Relaxed point defects in In4As3P (P-43m)

Each is one defect in a periodic cell, named by the atoms that it adds and removes. Nearby atoms may have rearranged, and its site needn't be the most stable one. Unless it was free, the lattice is the bulk crystal's, which may come from another functional.

One interstitial Cu atom (As24CuIn32P8), relaxed in r2SCAN+rVV10 with the lattice free:
65
Lattice="12.096 0.0023 0.0023 0.0023 12.096 0.0023 0.0023 0.0023 12.096" pbc="T T T"
As 9.075 3.028 0.001
As 3.03 9.073 0.001
In 4.563 4.561 1.44
In 1.483 1.481 1.478
In 7.547 1.477 1.474
In 10.614 4.561 1.483
In 1.48 7.545 1.474
In 7.543 7.541 1.476
In 4.563 10.612 1.483
In 10.612 10.609 1.487
As 9.075 0.004 3.025
As 6.036 3.043 3.041
As 12.094 3.018 3.015
As 3.046 6.034 3.041
As 9.087 6.065 3.009
As 0.006 9.073 3.025
As 6.067 9.085 3.009
As 3.02 12.092 3.015
In 4.563 1.443 4.558
In 10.614 1.486 4.558
In 1.445 4.561 4.558
Cu 4.633 4.631 4.628
In 7.61 4.559 4.556
In 10.614 7.544 4.56
In 4.561 7.608 4.556
In 1.488 10.612 4.558
In 7.547 10.612 4.56
P 0.003 0.001 6.042
As 3.046 3.043 6.031
P 6.027 6.025 6.022
As 9.076 9.073 6.045
As 9.087 3.012 6.062
P 12.092 6.058 6.056
As 3.014 9.085 6.062
P 6.061 12.09 6.056
In 1.48 1.477 7.542
In 7.543 1.479 7.538
In 10.614 4.563 7.541
In 1.481 7.541 7.538
In 7.549 7.547 7.544
In 4.566 10.612 7.541
In 10.613 10.61 7.536
In 4.561 4.559 7.605
As 3.03 0.004 9.07
As 0.006 3.028 9.07
As 6.067 3.012 9.082
As 9.076 6.048 9.071
As 3.014 6.065 9.082
As 6.05 9.073 9.071
As 12.097 9.078 9.075
As 9.081 12.095 9.075
In 4.563 1.486 10.609
In 10.612 1.49 10.606
In 1.488 4.561 10.609
In 7.547 4.563 10.609
In 4.566 7.544 10.609
In 10.613 7.538 10.607
In 1.492 10.609 10.606
In 7.541 10.61 10.607
P 6.049 0.003 12.094
As 3.02 3.018 12.089
P 0.006 6.047 12.094
P 6.061 6.058 12.087
As 9.081 9.078 12.092
P 12.099 12.097 12.094
